Relaxed crystal structures

GdGaGe (I41md), relaxed in r2SCAN:
{"group": "I4_1md", "cell": {"a": 4.197, "c": 14.311}, "sites": [["Gd", "4a", 0, 0, 0], ["Ga", "4a", 0, 0, 0.4168], ["Ge", "4a", 0, 0, 0.5834]]}

PuMnGe (P63/mmc), relaxed in r2SCAN:
{"group": "P6_3/mmc", "cell": {"a": 4.534, "c": 6.575}, "sites": [["Pu", "2a", 0, 0, 0], ["Mn", "2c", "1/3", "2/3", 0.25], ["Ge", "2d", "1/3", "2/3", 0.75]]}

PuMnGe (Pmn21), relaxed in r2SCAN:
{"group": "Pmn2_1", "cell": {"a": 4.298, "b": 7.168, "c": 7.837}, "sites": [["Pu", "2a", 0, 0.224, 0], ["Pu", "2a", 0, 0.7592, 0.1579], ["Mn", "2a", 0, 0.1078, 0.3981], ["Mn", "2a", 0, 0.5925, 0.7739], ["Ge", "2a", 0, 0.4708, 0.456], ["Ge", "2a", 0, 0.951, 0.7167]]}
